Relaxed structures from a DFT study of these cases:
- the reaction In* + CO(g) → In(CO)* at a top In atom (originally bonded to 6 F) on InF3(01-12)
- the reaction In(CO)* + 3 F* → In vacancy + InF3(CO)(g) at a top In atom (originally bonded to 6 F) on InF3(01-12)
- the reaction In* + 3 F* → In vacancy + InF3(g) at a top In atom (originally bonded to 6 F) on InF3(01-12)
- the reaction In* + 3 F* + CO(g) → In vacancy + InF3(CO)(g) at a top In atom (originally bonded to 6 F) on InF3(01-12)
- the vacancy left by removing a top In atom (originally bonded to 6 F) and 3 F on InF3(01-12)
- the etch reaction InF3(s) + CO(g) → InF3(CO)(g) of bulk InF3 (R-3c)
- a top In atom (originally bonded to 6 F) carrying 1 CO on InF3(01-12)

They can include metastable forms and reference structures, such as a clean host or a free molecule. Learned potentials proposed many of the starting structures, and made any amorphous part.

A slab (CF72In24O), relaxed in r2SCAN+rVV10 with the first 24 atoms held:
98
Lattice="11.4597 0 0 5.7299 10.2496 0 0 0 30" pbc="T T F"
F 4.925 1.24 6.003
F 10.655 1.24 6.003
F 7.801 6.435 6
F 13.531 6.436 6
F 10.554 8.828 6.565
F 16.284 8.828 6.565
F 7.689 9.105 6.56
F 13.419 9.105 6.56
F 5.389 3.709 6.727
F 11.118 3.709 6.727
F 2.524 3.971 6.723
F 8.254 3.971 6.723
In 0.406 0.037 7.272
In 6.136 0.037 7.272
F 1.966 1.437 7.312
F 7.696 1.437 7.312
In 3.796 2.465 7.317
In 9.526 2.465 7.317
In 6.662 5.218 7.319
In 12.392 5.218 7.319
F 4.825 6.239 7.313
F 10.555 6.239 7.314
In 9 7.645 7.278
In 14.73 7.645 7.277
F 4.721 0.987 8.478
F 10.465 0.997 8.484
F 7.559 6.72 8.462
F 13.281 6.726 8.459
F 9.624 8.363 9.136
F 15.359 8.375 9.122
F 6.774 9.57 9.12
F 12.487 9.579 9.127
F 3.72 3.336 9.2
F 9.444 3.337 9.199
F 6.612 4.32 9.195
F 12.352 4.305 9.187
F 5.845 6.782 10.529
F 11.576 6.763 10.534
F 3.003 0.878 10.595
F 8.736 0.866 10.611
F 8.775 5.928 10.639
F 14.518 5.908 10.601
F 5.955 1.761 10.691
F 11.673 1.757 10.722
In 4.095 2.56 11.107
In 9.809 2.566 11.109
In 6.929 5.115 11.111
In 12.676 5.099 11.099
In 9.802 7.653 11.105
In 15.512 7.652 11.085
In 6.941 10.235 11.089
In 12.663 10.235 11.103
F 13.648 8.456 11.475
F 5.087 4.302 11.589
F 10.821 4.306 11.574
F 7.975 8.509 11.566
F 16.609 9.342 11.569
F 10.855 9.366 11.611
F 2.317 3.442 11.684
F 8.034 3.46 11.674
F 7.227 5.916 13.021
F 13.022 5.857 13.016
F 4.4 6.832 12.979
F 10.171 6.904 13.018
F 1.409 0.673 13.058
F 7.134 0.689 13.055
F 4.282 1.811 13.059
F 9.937 1.871 13.082
F 12.035 3.448 13.729
F 14.915 9.225 13.675
F 6.342 3.504 13.758
F 9.099 9.171 14.022
F 12.123 8.617 14.619
F 6.127 8.746 14.747
In 15.772 7.715 14.85
In 4.92 2.505 14.915
In 10.544 2.617 14.93
F 3.395 3.934 14.855
F 9.059 4.074 14.943
In 13.011 4.902 14.868
In 7.197 5.044 14.908
In 10.247 7.673 14.945
In 7.614 10.223 14.936
In 13.489 10.157 14.882
F 11.394 6.059 15.464
F 5.603 6.255 15.537
F 14.232 6.448 15.492
F 8.429 6.622 15.466
F 6.139 0.984 15.619
F 11.733 1.066 15.631
F 3.296 1.358 15.62
F 8.955 1.449 15.612
F 6.094 3.744 16.202
F 11.891 3.669 16.205
F 14.705 8.976 16.168
F 9.918 8.714 16.614
C 7.77 9.266 17.094
O 7.624 8.861 18.13

A slab (CF72In24O), relaxed in r2SCAN+rVV10 with the first 24 atoms held:
98
Lattice="11.4597 0 0 5.7299 10.2496 0 0 0 30" pbc="T T F"
F 4.925 1.24 6.003
F 10.655 1.24 6.003
F 7.801 6.435 6
F 13.531 6.436 6
F 10.554 8.828 6.565
F 16.284 8.828 6.565
F 7.689 9.105 6.56
F 13.419 9.105 6.56
F 5.389 3.709 6.727
F 11.118 3.709 6.727
F 2.524 3.971 6.723
F 8.254 3.971 6.723
In 0.406 0.037 7.272
In 6.136 0.037 7.272
F 1.966 1.437 7.312
F 7.696 1.437 7.312
In 3.796 2.465 7.317
In 9.526 2.465 7.317
In 6.662 5.218 7.319
In 12.392 5.218 7.319
F 4.825 6.239 7.313
F 10.555 6.239 7.314
In 9 7.645 7.278
In 14.73 7.645 7.277
F 4.726 0.99 8.482
F 10.467 1.008 8.488
F 7.557 6.722 8.463
F 13.291 6.718 8.462
F 9.639 8.374 9.119
F 15.354 8.375 9.125
F 6.766 9.613 9.141
F 12.487 9.569 9.123
F 3.711 3.323 9.207
F 9.436 3.34 9.196
F 6.614 4.3 9.184
F 12.355 4.298 9.185
F 5.826 6.748 10.508
F 11.575 6.754 10.506
F 3.013 0.853 10.647
F 8.727 0.856 10.601
F 8.786 5.894 10.606
F 14.513 5.899 10.616
F 5.947 1.745 10.712
F 11.684 1.742 10.761
In 4.088 2.555 11.117
In 9.81 2.551 11.092
In 6.936 5.1 11.093
In 12.666 5.094 11.1
In 9.793 7.633 11.072
In 15.515 7.641 11.083
In 6.948 10.218 11.149
In 12.66 10.219 11.099
F 7.926 8.423 11.458
F 13.655 8.45 11.492
F 5.092 4.294 11.585
F 10.811 4.297 11.551
F 10.867 9.325 11.607
F 16.598 9.329 11.587
F 2.314 3.446 11.693
F 8.035 3.444 11.671
F 7.242 5.901 13.005
F 13.004 5.9 13.008
F 10.184 6.838 12.967
F 4.424 6.866 12.995
F 1.398 0.549 13.147
F 7.116 0.642 13.067
F 4.258 1.821 13.077
F 9.934 1.844 13.06
F 6.322 3.481 13.744
F 12.013 3.515 13.705
F 14.903 9.223 13.716
F 9.055 9.135 13.756
In 10.128 7.706 14.844
F 11.977 8.715 14.789
In 4.882 2.541 14.922
In 10.57 2.591 14.89
F 3.339 3.962 14.879
F 9.049 4.018 14.896
In 7.196 5.003 14.879
In 12.959 4.967 14.867
In 4.332 7.726 14.878
In 13.477 10.17 14.91
F 6.176 8.714 14.975
In 7.735 10.117 15.054
F 8.452 6.543 15.449
F 5.58 6.199 15.49
F 11.356 6.189 15.476
F 14.205 6.491 15.487
F 6.157 1.05 15.636
F 11.832 1.108 15.552
F 9.003 1.418 15.626
F 3.308 1.387 15.659
F 6.089 3.747 16.203
F 11.829 3.742 16.186
F 9.211 8.954 16.23
F 14.685 8.974 16.196
C 7.2 9.949 17.54
O 7.006 9.847 18.64
